Relaxed surfaces of Ba3Cs2Bi4 (Pnma)

Miller indices refer to the conventional cell with roughly a = 9.1 Å, b = 18.5 Å, c = 9.5 Å. A slab's termination, or an adsorbate's site, needn't be the most stable one. Unless it was free, the lattice is the bulk crystal's, which may come from another functional.

A (001) slab (24 Ba, 32 Bi and 16 Cs atoms), relaxed in r2SCAN+rVV10:
72
Lattice="9.0575 0 0 0 18.4796 0 0 0 34.2095" pbc="T T F"
Cs 4.126 10.758 7.944
Cs 4.126 16.961 7.944
Ba 7.303 2.158 8.423
Ba 7.303 7.082 8.423
Bi 4.812 4.62 8.773
Bi 2.26 13.86 9.07
Bi 1.245 0.824 9.362
Bi 1.245 8.416 9.362
Ba 7.816 13.86 9.721
Bi 7.704 10.143 9.928
Bi 7.704 17.576 9.928
Ba 1.566 4.62 10.28
Bi 7.063 4.62 10.89
Bi 4.437 13.86 11.199
Cs 4.416 1.648 11.517
Cs 4.416 7.592 11.517
Ba 1.718 11.339 11.466
Ba 1.718 16.381 11.466
Cs 8.991 1.606 12.966
Cs 8.991 7.633 12.966
Ba 6.27 11.387 13.03
Ba 6.27 16.332 13.03
Bi 8.944 13.86 13.397
Bi 2.378 4.62 13.772
Ba 5.933 4.62 14.381
Bi 3.274 10.028 14.37
Bi 3.274 17.691 14.37
Bi 5.839 0.804 14.996
Bi 5.839 8.436 14.996
Ba 3.219 13.86 14.955
Bi 6.766 13.86 15.61
Bi 0.177 4.62 15.935
Ba 2.836 2.162 16.329
Ba 2.836 7.077 16.329
Cs 0.132 10.903 16.358
Cs 0.132 16.816 16.358
Ba 7.365 2.162 17.88
Ba 7.365 7.077 17.88
Cs 4.661 10.903 17.851
Cs 4.661 16.816 17.851
Bi 4.705 4.62 18.275
Bi 2.237 13.86 18.6
Bi 1.311 0.804 19.214
Bi 1.311 8.436 19.214
Ba 7.748 13.86 19.255
Ba 1.404 4.62 19.829
Bi 7.803 10.028 19.84
Bi 7.803 17.691 19.84
Bi 6.906 4.62 20.437
Bi 4.416 13.86 20.813
Cs 4.462 1.606 21.244
Cs 4.462 7.633 21.244
Ba 1.741 11.387 21.179
Ba 1.741 16.332 21.179
Cs 8.944 1.648 22.693
Cs 8.944 7.592 22.693
Ba 6.246 11.339 22.743
Ba 6.246 16.381 22.743
Bi 8.965 13.86 23.011
Bi 2.534 4.62 23.319
Ba 6.095 4.62 23.93
Bi 3.176 10.143 24.281
Bi 3.176 17.576 24.281
Ba 3.287 13.86 24.488
Bi 5.773 0.824 24.847
Bi 5.773 8.416 24.847
Bi 6.789 13.86 25.139
Bi 0.283 4.62 25.437
Ba 2.774 2.158 25.787
Ba 2.774 7.082 25.787
Cs 8.654 10.758 26.266
Cs 8.654 16.961 26.266

A (101) slab (24 Ba, 32 Bi and 16 Cs atoms), relaxed in r2SCAN+rVV10:
72
Lattice="13.2553 0 0 0 18.4796 0 0 0 28.0847" pbc="T T F"
Cs 1.303 10.943 8.117
Cs 1.303 16.777 8.117
Bi 0.705 4.62 8.454
Ba 9.82 11.497 8.458
Ba 9.82 16.223 8.458
Bi 4.154 13.86 8.551
Bi 7.196 13.86 8.556
Cs 7.223 1.777 8.748
Cs 7.223 7.462 8.748
Bi 3.735 0.85 9.723
Ba 10.788 4.62 9.671
Bi 3.735 8.39 9.723
Bi 12.036 13.86 9.677
Bi 10.778 0.882 9.762
Bi 10.778 8.358 9.762
Ba 3.809 4.62 10.008
Ba 5.538 11.39 10.585
Ba 5.538 16.33 10.585
Ba 0.7 2.145 10.95
Ba 0.7 7.094 10.95
Bi 8.655 9.953 11.344
Bi 8.655 17.767 11.344
Ba 1.945 13.86 11.423
Bi 7.524 4.62 11.585
Bi 2.489 10.076 11.894
Ba 9.143 13.86 11.879
Bi 2.489 17.643 11.894
Cs 12.142 10.901 12.682
Cs 12.142 16.819 12.682
Cs 5.339 1.693 13.081
Ba 9.726 2.203 13.065
Bi 2.231 4.62 13.122
Ba 9.726 7.037 13.065
Cs 5.339 7.547 13.081
Bi 12.415 4.62 13.182
Bi 5.678 13.86 13.363
Bi 7.578 4.62 14.722
Bi 0.841 13.86 14.903
Cs 7.917 10.933 15.004
Ba 3.529 11.442 15.02
Bi 11.024 13.86 14.963
Ba 3.529 16.277 15.02
Cs 7.917 16.786 15.004
Cs 1.113 1.661 15.402
Cs 1.113 7.579 15.402
Bi 10.766 0.836 16.191
Ba 4.113 4.62 16.206
Bi 10.766 8.403 16.191
Bi 5.731 13.86 16.5
Bi 4.601 0.713 16.74
Ba 11.31 4.62 16.661
Bi 4.601 8.527 16.74
Ba 12.556 11.385 17.135
Ba 12.556 16.334 17.135
Ba 7.718 2.15 17.5
Ba 7.718 7.09 17.5
Ba 9.446 13.86 18.077
Bi 2.478 10.122 18.323
Bi 2.478 17.597 18.323
Bi 1.219 4.62 18.408
Bi 9.52 10.089 18.362
Ba 2.468 13.86 18.413
Bi 9.52 17.63 18.362
Cs 6.032 11.017 19.337
Cs 6.032 16.702 19.337
Bi 6.06 4.62 19.529
Bi 9.102 4.62 19.534
Ba 3.436 2.257 19.626
Ba 3.436 6.983 19.626
Bi 12.55 13.86 19.631
Cs 11.952 1.703 19.968
Cs 11.952 7.537 19.968

A (100) slab (24 Ba, 32 Bi and 16 Cs atoms), relaxed in r2SCAN+rVV10:
72
Lattice="9.6781 0 0 0 18.4796 0 0 0 34.3924" pbc="T T F"
Bi 8.997 13.86 8.315
Ba 1.544 11.414 8.611
Ba 1.544 16.306 8.611
Bi 9.474 0.887 9.116
Bi 9.474 8.353 9.116
Ba 9.089 4.62 9.195
Cs 6.556 11.167 9.669
Cs 6.556 16.552 9.669
Cs 3.272 1.931 10.433
Cs 3.272 7.309 10.433
Bi 6.019 4.62 10.529
Bi 3.466 13.86 10.464
Bi 0.367 9.979 11.581
Bi 0.367 17.741 11.581
Ba 9.387 13.86 11.732
Ba 8.021 2.188 12.187
Ba 8.021 7.052 12.187
Bi 0.968 4.62 12.566
Bi 5.779 13.86 12.594
Ba 3.257 11.411 13.114
Ba 3.257 16.309 13.114
Bi 5.132 0.825 13.658
Ba 4.561 4.62 13.686
Bi 5.132 8.415 13.658
Cs 8.037 10.897 14.73
Cs 8.037 16.823 14.73
Bi 8.547 4.62 14.87
Cs 1.653 1.66 15.046
Cs 1.653 7.58 15.046
Bi 1.32 13.86 15.029
Bi 4.547 10.041 16.177
Ba 5.189 13.86 16.169
Bi 4.547 17.678 16.177
Ba 6.498 2.182 16.689
Ba 6.498 7.058 16.689
Bi 3.921 4.62 17.229
Bi 8.76 13.86 17.163
Ba 1.659 11.421 17.703
Ba 1.659 16.298 17.703
Bi 9.386 0.802 18.215
Ba 0.35 4.62 18.224
Bi 9.386 8.438 18.215
Cs 6.492 10.899 19.347
Cs 6.492 16.82 19.347
Bi 6.159 4.62 19.364
Bi 3.708 13.86 19.523
Cs 3.198 1.657 19.662
Cs 3.198 7.583 19.662
Bi 0.293 10.065 20.734
Ba 9.4 13.86 20.706
Bi 0.293 17.655 20.734
Ba 8.096 2.171 21.278
Ba 8.096 7.069 21.278
Bi 0.94 4.62 21.798
Bi 5.807 13.86 21.826
Ba 3.182 11.427 22.206
Ba 3.182 16.292 22.206
Ba 4.548 4.62 22.661
Bi 5.206 0.739 22.811
Bi 5.206 8.501 22.811
Bi 8.305 4.62 23.928
Bi 1.18 13.86 23.864
Cs 8.111 11.17 23.959
Cs 8.111 16.549 23.959
Cs 1.717 1.927 24.723
Cs 1.717 7.312 24.723
Ba 4.25 13.86 25.197
Bi 4.635 10.127 25.277
Bi 4.635 17.593 25.277
Ba 6.383 2.174 25.782
Ba 6.383 7.066 25.782
Bi 4.158 4.62 26.077

A (011) slab (24 Ba, 32 Bi and 16 Cs atoms), relaxed in r2SCAN+rVV10:
72
Lattice="9.0575 0 0 0 20.8605 0 0 0 32.2161" pbc="T T F"
Cs 8.845 5.238 7.833
Cs 4.741 15.668 7.833
Bi 5.617 3.171 8.394
Bi 7.969 13.601 8.394
Bi 2.248 9.89 8.947
Bi 2.281 20.32 8.947
Cs 4.375 6.744 9.127
Cs 0.153 17.174 9.127
Ba 7.698 10.278 9.49
Ba 5.888 20.708 9.49
Ba 2.803 2.587 10.276
Ba 1.725 13.017 10.276
Bi 0.15 0.198 10.987
Bi 4.379 10.629 10.987
Bi 7.671 6.932 11.347
Bi 5.915 17.362 11.347
Ba 7.267 3.308 11.462
Ba 6.319 13.738 11.462
Bi 1.173 5.251 11.583
Bi 3.356 15.681 11.583
Ba 1.669 8.674 12.257
Ba 2.86 19.105 12.257
Bi 4.666 1.226 13.021
Bi 8.92 11.656 13.021
Ba 6.256 9.336 13.663
Ba 7.331 19.766 13.663
Cs 4.347 5.284 13.949
Cs 0.182 15.715 13.949
Ba 1.296 1.885 14.298
Ba 3.232 12.315 14.298
Bi 6.839 2.298 14.906
Bi 6.747 12.728 14.906
Cs 8.957 5.959 15.208
Cs 4.629 16.39 15.208
Bi 3.231 8.765 15.497
Bi 1.297 19.196 15.497
Bi 5.826 7.605 16.719
Bi 7.76 18.035 16.719
Cs 0.1 10.411 17.008
Cs 4.429 20.841 17.008
Bi 2.311 3.642 17.31
Bi 2.218 14.073 17.31
Ba 5.825 4.055 17.918
Ba 7.761 14.485 17.918
Cs 8.875 0.656 18.267
Cs 4.711 11.086 18.267
Ba 2.802 7.034 18.553
Ba 1.727 17.465 18.553
Bi 0.138 4.714 19.195
Bi 4.391 15.144 19.195
Ba 7.389 7.696 19.959
Ba 6.197 18.126 19.959
Bi 5.701 0.689 20.633
Bi 7.885 11.12 20.633
Ba 2.738 2.633 20.754
Ba 1.79 13.063 20.754
Bi 1.386 9.439 20.869
Bi 3.143 19.869 20.869
Bi 4.678 5.742 21.23
Bi 8.908 16.172 21.23
Ba 7.332 3.353 21.941
Ba 6.254 13.784 21.941
Ba 1.359 6.093 22.726
Ba 3.169 16.523 22.726
Cs 4.682 9.626 23.089
Cs 8.904 20.057 23.089
Bi 6.81 6.48 23.27
Bi 6.777 16.911 23.27
Bi 1.088 2.769 23.822
Bi 3.441 13.199 23.822
Cs 4.317 0.703 24.383
Cs 0.212 11.133 24.383

A (011) slab (24 Ba, 32 Bi and 16 Cs atoms), relaxed in r2SCAN+rVV10:
72
Lattice="9.0575 0 0 0 20.8605 0 0 0 32.2161" pbc="T T F"
Cs 8.852 5.345 7.864
Cs 4.734 15.775 7.864
Bi 5.664 3.163 8.389
Bi 7.922 13.594 8.389
Bi 2.236 9.836 8.975
Bi 2.293 20.266 8.975
Cs 4.416 6.732 9.17
Cs 0.112 17.163 9.17
Ba 7.705 10.273 9.508
Ba 5.881 20.703 9.508
Ba 2.802 2.568 10.206
Ba 1.727 12.999 10.206
Bi 0.154 0.184 10.992
Bi 4.374 10.614 10.992
Bi 7.687 6.919 11.384
Bi 5.9 17.349 11.384
Ba 7.285 3.305 11.455
Ba 6.301 13.735 11.455
Bi 1.195 5.234 11.597
Bi 3.333 15.665 11.597
Ba 1.675 8.657 12.281
Ba 2.854 19.087 12.281
Bi 4.659 1.235 12.997
Bi 8.928 11.666 12.997
Ba 6.267 9.339 13.67
Ba 7.319 19.77 13.67
Cs 4.361 5.283 13.945
Cs 0.168 15.713 13.945
Ba 1.298 1.9 14.282
Ba 3.231 12.331 14.282
Bi 6.83 2.298 14.898
Bi 6.757 12.728 14.898
Cs 8.95 5.95 15.219
Cs 4.637 16.38 15.219
Bi 3.238 8.768 15.496
Bi 1.291 19.198 15.496
Bi 5.819 7.603 16.72
Bi 7.767 18.033 16.72
Cs 0.108 10.421 16.997
Cs 4.421 20.851 16.997
Bi 2.301 3.642 17.318
Bi 2.228 14.072 17.318
Ba 5.826 4.04 17.934
Ba 7.76 14.47 17.934
Cs 8.89 0.657 18.271
Cs 4.697 11.088 18.271
Ba 2.791 7.031 18.546
Ba 1.738 17.461 18.546
Bi 0.13 4.705 19.219
Bi 4.399 15.135 19.219
Ba 7.382 7.713 19.935
Ba 6.204 18.144 19.935
Bi 5.724 0.706 20.619
Bi 7.862 11.136 20.619
Ba 2.756 2.635 20.761
Bi 1.371 9.452 20.832
Ba 1.773 13.066 20.761
Bi 3.158 19.882 20.832
Bi 4.683 5.756 21.224
Bi 8.903 16.186 21.224
Ba 7.331 3.372 22.011
Ba 6.255 13.802 22.011
Ba 1.353 6.098 22.708
Ba 3.176 16.528 22.708
Cs 4.641 9.638 23.046
Cs 8.945 20.068 23.046
Bi 6.821 6.535 23.241
Bi 6.765 16.965 23.241
Bi 1.136 2.777 23.827
Bi 3.393 13.207 23.827
Cs 4.323 0.596 24.353
Cs 0.205 11.026 24.353

A (021) slab (24 Ba, 32 Bi and 16 Cs atoms), relaxed in r2SCAN+rVV10 with the first 36 atoms held:
72
Lattice="9.0575 0 0 0 26.7611 0 0 0 28.4279" pbc="T T F"
Cs 4.433 22.707 11.532
Bi 4.652 18.551 11.683
Bi 3.254 26.464 11.742
Bi 2.213 5.388 11.892
Ba 1.735 8.944 11.895
Ba 2.794 15.437 12.102
Bi 5.803 13.546 12.184
Ba 7.723 5.845 12.328
Cs 0.096 1.711 12.501
Cs 8.962 23.811 12.586
Ba 1.335 19.677 12.759
Bi 3.254 11.976 12.903
Ba 6.264 10.085 12.985
Ba 7.322 16.578 13.191
Bi 6.844 20.134 13.195
Bi 5.803 25.819 13.344
Bi 4.405 6.971 13.403
Cs 4.624 2.815 13.555
Cs 0.096 12.826 14.873
Bi 8.934 8.67 15.025
Bi 1.275 16.584 15.084
Bi 2.316 22.269 15.233
Ba 2.794 25.824 15.237
Ba 1.735 5.557 15.443
Bi 7.783 3.666 15.525
Ba 5.864 22.725 15.669
Cs 4.433 18.591 15.842
Cs 4.624 13.93 15.927
Ba 3.194 9.796 16.1
Bi 1.275 2.095 16.244
Ba 7.322 0.204 16.326
Ba 6.264 6.697 16.533
Bi 6.742 10.253 16.536
Bi 7.783 15.938 16.686
Bi 0.123 23.852 16.744
Cs 8.962 19.696 16.896
Cs 8.943 5.734 7.831
Bi 1.249 9.238 8.447
Bi 2.437 15.534 8.581
Bi 0.039 1.709 8.663
Ba 2.649 18.955 8.657
Ba 1.447 25.315 8.715
Bi 7.688 23.368 8.909
Cs 4.238 11.566 8.978
Cs 4.563 6.943 9.105
Ba 5.828 15.783 9.427
Bi 1.24 21.905 9.563
Ba 7.366 20.04 9.702
Bi 6.688 3.261 9.823
Cs 0.016 12.595 9.785
Ba 3.213 2.779 9.861
Ba 6.393 26.493 9.869
Bi 7.756 8.837 10.054
Bi 0.133 16.99 10.115
Bi 4.662 25.412 18.313
Bi 3.227 6.805 18.373
Cs 4.545 3.046 18.643
Bi 2.159 12.381 18.605
Ba 7.741 12.862 18.567
Ba 1.864 15.909 18.559
Ba 2.838 22.362 18.726
Bi 5.768 20.497 18.865
Ba 1.299 26.619 19.001
Cs 0.034 8.699 19.323
Cs 8.766 4.075 19.45
Bi 3.159 19.034 19.519
Ba 5.976 17.088 19.712
Bi 6.966 0.108 19.847
Bi 4.567 13.933 19.765
Ba 7.177 23.448 19.77
Bi 5.778 6.404 19.981
Cs 4.415 9.908 20.597

A (111) slab (24 Ba, 32 Bi and 16 Cs atoms), relaxed in r2SCAN+rVV10 with the first 27 atoms held:
72
Lattice="13.2553 0 0 6.1891 19.6273 0 0 0 29.6835" pbc="T T F"
Cs 13.522 5.596 12.408
Ba 11.66 1.353 12.964
Bi 9.921 4.485 13.026
Bi 6.744 8.55 12.997
Ba 14.333 18.363 12.998
Cs 11.234 15.105 13.259
Bi 3.76 4.338 13.438
Ba 8.161 18.22 13.4
Bi 1.552 2.347 14.238
Ba 3.34 8.092 14.276
Cs 13.522 11.207 14.416
Bi 8.646 2.2 14.649
Ba 6.907 5.331 14.712
Ba 10.424 7.949 14.678
Bi 18.013 17.762 14.678
Cs 5.045 1.089 15.267
Cs 7.025 14.342 15.39
Ba 15.906 14.885 15.439
Bi 9.921 11.674 15.599
Bi 3.76 11.526 16.01
Bi 13.71 7.365 16.309
Bi 13.203 17.189 16.28
Ba 6.907 9.95 16.364
Bi 10.107 17.153 16.379
Cs 11.542 4.13 16.504
Ba 2.661 4.58 16.81
Ba 15.906 19.503 17.092
Cs 6.733 13.099 8.256
Bi 4.943 0.345 8.721
Ba 3.389 10.36 8.898
Cs 13.567 16.814 8.872
Bi 16.102 13.725 9.348
Ba 8.947 17.28 9.276
Bi 10.049 13.963 9.72
Bi 6.596 9.41 10.04
Cs 4.349 6.27 10.23
Ba 13 12.2 10.188
Bi 6.244 19.325 10.262
Bi 16.47 19.266 10.293
Cs 7.462 2.34 10.796
Ba 9.071 7.037 10.783
Ba 2.715 1.904 10.922
Ba 17.884 16.265 11.215
Bi 14.703 9.073 11.28
Bi 11.667 9.193 11.541
Bi 7.787 14.776 11.615
Bi 11.105 18.882 11.58
Ba 8.915 11.424 12.018
Bi 14.848 14.552 12.064
Cs 4.631 12.037 12.393
Cs 0.666 0.324 17.307
Ba 11.661 14.058 17.329
Bi 5.338 6.905 17.528
Bi 8.418 6.969 17.513
Bi 18.07 16.661 17.697
Bi 14.862 12.505 18.07
Bi 8.695 12.54 18.337
Ba 15.911 9.052 18.416
Cs 11.452 9.812 18.703
Ba 8.086 16.25 18.983
Bi 3.556 2.062 19.075
Cs 6.998 3.529 19.189
Bi 13.626 6.303 19.202
Ba 11.629 18.889 19.207
Ba 15.092 16.168 19.309
Cs 5.127 12.895 19.445
Bi 10.766 2.144 19.805
Ba 10.33 5.602 20.018
Bi 8.603 0.028 20.448
Ba 14.106 3.012 20.787
Bi 8.517 19.438 20.779
Cs 18.192 18.672 21.708
